Relaxed surfaces of VAsO5 (P4/n)

Miller indices refer to the conventional cell with roughly a = 6.3 Å, c = 4.2 Å. A slab's termination, or an adsorbate's site, needn't be the most stable one. Unless it was free, the lattice is the bulk crystal's, which may come from another functional.

A (001) slab (6 As, 30 O and 6 V atoms), relaxed in r2SCAN:
42
Lattice="6.3403 0 0 0 6.3403 0 0 0 25.1651" pbc="T T F"
O 3.403 1.347 7.269
O 6.107 1.823 7.269
O 1.823 3.403 7.269
O 4.755 4.755 7.264
O 1.347 6.107 7.269
V 1.585 1.585 7.737
As 4.755 1.585 8.259
As 1.585 4.755 8.259
V 4.755 4.755 8.821
O 5.007 0.244 9.246
O 4.503 2.926 9.246
O 0.244 4.503 9.246
O 2.926 5.007 9.246
O 1.585 1.585 9.303
O 3.405 1.309 11.607
O 6.105 1.861 11.607
O 1.861 3.405 11.607
O 4.755 4.755 11.557
O 1.309 6.105 11.607
V 1.585 1.585 12.039
As 4.755 1.585 12.583
As 1.585 4.755 12.583
V 4.755 4.755 13.126
O 5.031 0.235 13.558
O 1.585 1.585 13.608
O 4.479 2.935 13.558
O 0.235 4.479 13.558
O 2.935 5.031 13.558
O 3.414 1.333 15.919
O 6.096 1.837 15.919
O 1.837 3.414 15.919
O 4.755 4.755 15.862
O 1.333 6.096 15.919
V 1.585 1.585 16.344
As 4.755 1.585 16.906
As 1.585 4.755 16.906
V 4.755 4.755 17.428
O 4.993 0.233 17.896
O 1.585 1.585 17.901
O 4.518 2.937 17.896
O 0.233 4.518 17.896
O 2.937 4.993 17.896
